Relaxed structures from a DFT study of MoCl4 adsorbed on Mo(110) precovered with 5.3 H per nm²

They can include metastable forms and reference structures, such as a clean host or a free molecule. Learned potentials proposed many of the starting structures, and made any amorphous part.

A slab (Cl4H6Mo65), relaxed in rev-vdW-DF2 with the first 32 atoms held:
75
Lattice="10.9074 0 0 -3.6358 10.2836 0 0 0 22.5" pbc="T T F"
Mo 0 0 6
Mo 2.727 0 6
Mo 5.454 0 6
Mo 8.181 0 6
Mo -0.909 2.571 6
Mo 1.818 2.571 6
Mo 4.545 2.571 6
Mo 7.272 2.571 6
Mo -1.818 5.142 6
Mo 0.909 5.142 6
Mo 3.636 5.142 6
Mo 6.363 5.142 6
Mo -2.727 7.713 6
Mo 0 7.713 6
Mo 2.727 7.713 6
Mo 5.454 7.713 6
Mo 0.909 1.285 8.226
Mo 3.636 1.285 8.226
Mo 6.363 1.285 8.226
Mo 9.089 1.285 8.226
Mo 0 3.856 8.226
Mo 2.727 3.856 8.226
Mo 5.454 3.856 8.226
Mo 8.181 3.856 8.226
Mo -0.909 6.427 8.226
Mo 1.818 6.427 8.226
Mo 4.545 6.427 8.226
Mo 7.272 6.427 8.226
Mo -1.818 8.998 8.226
Mo 0.909 8.998 8.226
Mo 3.636 8.998 8.226
Mo 6.363 8.998 8.226
Mo 2.725 0 10.449
Mo 7.28 2.541 10.448
Mo 0.924 5.141 10.444
Mo 6.371 5.141 10.445
Mo 8.168 7.714 10.448
Mo 4.541 10.27 10.448
Mo -0.913 2.589 10.467
Mo 1.813 2.582 10.477
Mo 4.56 2.561 10.477
Mo 3.638 5.13 10.457
Mo -1.809 5.152 10.45
Mo 0.01 7.719 10.468
Mo 2.722 7.71 10.475
Mo 5.473 7.705 10.463
Mo -3.634 10.28 10.468
Mo 1.805 10.28 10.457
Mo -0.855 6.42 12.547
Mo 0.914 1.247 12.608
Mo 3.623 1.263 12.648
Mo 9.078 1.288 12.619
Mo 5.455 3.842 12.58
Mo 2.723 3.861 12.638
Mo 8.184 3.883 12.632
Mo 1.826 6.446 12.638
Mo 4.57 6.374 12.63
Mo -1.764 8.985 12.629
Mo 0.907 9.002 12.637
Mo 3.621 9.009 12.606
Mo 6.409 1.253 12.731
Mo 0.05 3.869 12.721
Mo 7.255 6.398 12.695
Mo 6.406 8.96 12.672
H 4.003 2.922 13.726
H 2.195 8.1 13.736
H 4.91 8.064 13.692
H 7.72 8.062 13.749
H 3.092 5.532 13.751
H -0.351 9.884 13.802
Cl 10.224 0.595 14.746
Mo 8.738 2.686 14.687
Cl 7.593 4.963 14.893
Cl 6.677 1.462 15.222
Cl -0.126 3.891 15.197

A slab (Cl4H6Mo65), relaxed in rev-vdW-DF2 with the first 32 atoms held:
75
Lattice="10.9074 0 0 -3.6358 10.2836 0 0 0 22.5" pbc="T T F"
Mo 0 0 6
Mo 2.727 0 6
Mo 5.454 0 6
Mo 8.181 0 6
Mo -0.909 2.571 6
Mo 1.818 2.571 6
Mo 4.545 2.571 6
Mo 7.272 2.571 6
Mo -1.818 5.142 6
Mo 0.909 5.142 6
Mo 3.636 5.142 6
Mo 6.363 5.142 6
Mo -2.727 7.713 6
Mo 0 7.713 6
Mo 2.727 7.713 6
Mo 5.454 7.713 6
Mo 0.909 1.285 8.226
Mo 3.636 1.285 8.226
Mo 6.363 1.285 8.226
Mo 9.089 1.285 8.226
Mo 0 3.856 8.226
Mo 2.727 3.856 8.226
Mo 5.454 3.856 8.226
Mo 8.181 3.856 8.226
Mo -0.909 6.427 8.226
Mo 1.818 6.427 8.226
Mo 4.545 6.427 8.226
Mo 7.272 6.427 8.226
Mo -1.818 8.998 8.226
Mo 0.909 8.998 8.226
Mo 3.636 8.998 8.226
Mo 6.363 8.998 8.226
Mo 0.005 0.004 10.432
Mo 1.838 2.586 10.438
Mo 5.43 7.689 10.419
Mo 2.708 0.02 10.484
Mo -0.879 2.558 10.477
Mo 4.548 2.562 10.461
Mo 7.291 2.562 10.464
Mo -1.811 5.133 10.469
Mo 0.906 5.145 10.458
Mo 3.633 5.132 10.481
Mo 6.377 5.134 10.457
Mo -0.017 7.729 10.457
Mo 2.711 7.715 10.47
Mo 8.166 7.725 10.464
Mo 1.816 10.276 10.479
Mo 4.557 10.268 10.471
Mo 6.424 1.248 12.617
Mo 3.665 1.297 12.637
Mo 0.045 3.873 12.598
Mo 2.748 3.894 12.612
Mo -0.919 6.43 12.612
Mo 1.795 6.439 12.637
Mo 4.567 6.404 12.589
Mo 7.238 6.375 12.588
Mo 0.882 8.997 12.644
Mo 6.348 8.962 12.614
Mo 0.925 1.312 12.712
Mo 9.092 1.302 12.692
Mo 5.503 3.837 12.655
Mo 8.209 3.828 12.65
Mo -1.832 8.956 12.694
Mo 3.636 8.999 12.679
H 4.949 0.376 13.719
H 4.037 3.014 13.731
H -1.246 4.769 13.713
H 3.099 5.537 13.722
H 6.939 4.705 13.783
H 2.131 8.084 13.758
Mo 7.106 10.108 14.712
Cl 5.089 8.463 14.784
Cl 1.49 1.572 15.099
Cl 8.96 1.397 15.175
Cl -1.954 8.583 15.163

A slab (Cl4H6Mo65), relaxed in rev-vdW-DF2 with the first 32 atoms held:
75
Lattice="10.9074 0 0 -3.6358 10.2836 0 0 0 22.5" pbc="T T F"
Mo 0 0 6
Mo 2.727 0 6
Mo 5.454 0 6
Mo 8.181 0 6
Mo -0.909 2.571 6
Mo 1.818 2.571 6
Mo 4.545 2.571 6
Mo 7.272 2.571 6
Mo -1.818 5.142 6
Mo 0.909 5.142 6
Mo 3.636 5.142 6
Mo 6.363 5.142 6
Mo -2.727 7.713 6
Mo 0 7.713 6
Mo 2.727 7.713 6
Mo 5.454 7.713 6
Mo 0.909 1.285 8.226
Mo 3.636 1.285 8.226
Mo 6.363 1.285 8.226
Mo 9.089 1.285 8.226
Mo 0 3.856 8.226
Mo 2.727 3.856 8.226
Mo 5.454 3.856 8.226
Mo 8.181 3.856 8.226
Mo -0.909 6.427 8.226
Mo 1.818 6.427 8.226
Mo 4.545 6.427 8.226
Mo 7.272 6.427 8.226
Mo -1.818 8.998 8.226
Mo 0.909 8.998 8.226
Mo 3.636 8.998 8.226
Mo 6.363 8.998 8.226
Mo 0.924 5.141 10.439
Mo 6.377 5.137 10.444
Mo 4.539 10.27 10.45
Mo 2.723 0.001 10.453
Mo 10.906 0 10.468
Mo 7.279 2.535 10.456
Mo -0.917 2.59 10.47
Mo 1.806 2.584 10.471
Mo 4.556 2.555 10.478
Mo -1.806 5.145 10.451
Mo 3.64 5.136 10.457
Mo 0.011 7.714 10.467
Mo 2.725 7.71 10.471
Mo 5.474 7.707 10.456
Mo 8.176 7.717 10.46
Mo 1.811 10.282 10.465
Mo 0.955 1.222 12.629
Mo 3.59 1.271 12.634
Mo 9.084 1.292 12.62
Mo 5.449 3.834 12.581
Mo 2.736 3.858 12.634
Mo 8.185 3.88 12.639
Mo -0.825 6.416 12.554
Mo 1.881 6.432 12.635
Mo 4.571 6.382 12.619
Mo -1.793 8.998 12.624
Mo 3.675 8.966 12.586
Mo 6.377 8.957 12.645
Mo 6.407 1.271 12.745
Mo 0.054 3.891 12.713
Mo 7.206 6.405 12.697
Mo 0.918 8.98 12.676
H 4.834 0.326 13.724
H 4.01 2.921 13.721
H -0.538 8.087 13.739
H 2.228 8.092 13.744
H 7.681 8.055 13.729
H 3.121 5.531 13.767
Cl 10.23 0.588 14.745
Mo 8.833 2.724 14.694
Cl 7.694 5.01 14.889
Cl -0.024 3.906 15.19
Cl 6.79 1.551 15.279

A slab (Cl4H6Mo65), relaxed in rev-vdW-DF2 with the first 32 atoms held:
75
Lattice="10.9074 0 0 -3.6358 10.2836 0 0 0 22.5" pbc="T T F"
Mo 0 0 6
Mo 2.727 0 6
Mo 5.454 0 6
Mo 8.181 0 6
Mo -0.909 2.571 6
Mo 1.818 2.571 6
Mo 4.545 2.571 6
Mo 7.272 2.571 6
Mo -1.818 5.142 6
Mo 0.909 5.142 6
Mo 3.636 5.142 6
Mo 6.363 5.142 6
Mo -2.727 7.713 6
Mo 0 7.713 6
Mo 2.727 7.713 6
Mo 5.454 7.713 6
Mo 0.909 1.285 8.226
Mo 3.636 1.285 8.226
Mo 6.363 1.285 8.226
Mo 9.089 1.285 8.226
Mo 0 3.856 8.226
Mo 2.727 3.856 8.226
Mo 5.454 3.856 8.226
Mo 8.181 3.856 8.226
Mo -0.909 6.427 8.226
Mo 1.818 6.427 8.226
Mo 4.545 6.427 8.226
Mo 7.272 6.427 8.226
Mo -1.818 8.998 8.226
Mo 0.909 8.998 8.226
Mo 3.636 8.998 8.226
Mo 6.363 8.998 8.226
Mo 0.922 5.139 10.444
Mo 5.458 7.713 10.449
Mo 8.167 7.72 10.449
Mo 4.533 10.273 10.448
Mo 2.723 0.018 10.458
Mo 5.443 0.002 10.456
Mo -0.907 2.589 10.466
Mo 1.803 2.584 10.473
Mo 4.556 2.564 10.483
Mo 7.27 2.555 10.462
Mo 3.638 5.133 10.45
Mo 6.354 5.142 10.463
Mo -1.807 5.151 10.45
Mo 0.006 7.719 10.471
Mo 2.723 7.71 10.47
Mo 7.27 10.276 10.453
Mo 0.907 1.235 12.632
Mo 3.636 1.266 12.64
Mo 9.081 1.279 12.61
Mo 2.713 3.897 12.632
Mo 8.176 3.869 12.608
Mo -0.87 6.419 12.574
Mo 4.53 6.427 12.631
Mo 1.795 6.452 12.627
Mo 0.898 8.99 12.624
Mo 3.609 8.989 12.607
Mo 6.335 1.29 12.719
Mo -0.012 3.909 12.736
Mo 5.444 3.905 12.651
Mo 7.258 6.46 12.653
Mo -1.796 8.995 12.651
Mo 6.393 8.98 12.651
H 2.333 2.205 13.709
H -2.156 7.338 13.706
H 4.909 8.071 13.707
H 4.133 4.776 13.756
H 2.172 8.104 13.752
H -0.361 9.871 13.775
Cl 10.248 0.538 14.732
Mo 8.645 2.562 14.668
Cl 7.078 4.576 14.766
Cl 6.68 1.216 15.199
Cl -0.284 3.887 15.214

A slab (Cl4H6Mo65), relaxed in rev-vdW-DF2 with the first 32 atoms held:
75
Lattice="10.9074 0 0 -3.6358 10.2836 0 0 0 22.5" pbc="T T F"
Mo 0 0 6
Mo 2.727 0 6
Mo 5.454 0 6
Mo 8.181 0 6
Mo -0.909 2.571 6
Mo 1.818 2.571 6
Mo 4.545 2.571 6
Mo 7.272 2.571 6
Mo -1.818 5.142 6
Mo 0.909 5.142 6
Mo 3.636 5.142 6
Mo 6.363 5.142 6
Mo -2.727 7.713 6
Mo 0 7.713 6
Mo 2.727 7.713 6
Mo 5.454 7.713 6
Mo 0.909 1.285 8.226
Mo 3.636 1.285 8.226
Mo 6.363 1.285 8.226
Mo 9.089 1.285 8.226
Mo 0 3.856 8.226
Mo 2.727 3.856 8.226
Mo 5.454 3.856 8.226
Mo 8.181 3.856 8.226
Mo -0.909 6.427 8.226
Mo 1.818 6.427 8.226
Mo 4.545 6.427 8.226
Mo 7.272 6.427 8.226
Mo -1.818 8.998 8.226
Mo 0.909 8.998 8.226
Mo 3.636 8.998 8.226
Mo 6.363 8.998 8.226
Mo 0.014 0.012 10.44
Mo 8.194 0.022 10.442
Mo 3.618 5.125 10.44
Mo 1.817 2.56 10.461
Mo 4.551 2.571 10.483
Mo 7.253 2.583 10.463
Mo 9.994 2.576 10.481
Mo 0.892 5.127 10.452
Mo 6.367 5.136 10.463
Mo 9.069 5.153 10.477
Mo 0.011 7.709 10.475
Mo 2.728 7.692 10.45
Mo 5.462 7.74 10.453
Mo 8.168 7.719 10.456
Mo -0.904 10.276 10.456
Mo 1.835 10.282 10.489
Mo 4.513 6.382 12.524
Mo 3.625 1.253 12.634
Mo 9.071 1.33 12.572
Mo -0.012 3.875 12.617
Mo 8.181 3.862 12.646
Mo -0.957 6.431 12.613
Mo -1.816 9.013 12.602
Mo 0.862 8.957 12.647
Mo 3.667 9.042 12.632
Mo 0.917 1.298 12.651
Mo 6.384 1.271 12.697
Mo 5.469 3.818 12.716
Mo 2.684 3.902 12.651
Mo 1.831 6.433 12.685
Mo 7.266 6.471 12.694
Mo 6.414 9.003 12.659
H 10.344 0.421 13.715
H 1.284 2.967 13.74
H -1.29 4.76 13.745
H -0.403 9.907 13.742
H 5.045 2.134 13.783
H 6.924 4.762 13.76
Mo 3.622 7.531 14.599
Cl 4.088 4.894 14.721
Cl 6.158 7.63 14.845
Cl 1.176 7.453 14.9
Cl 3.351 10.055 14.955
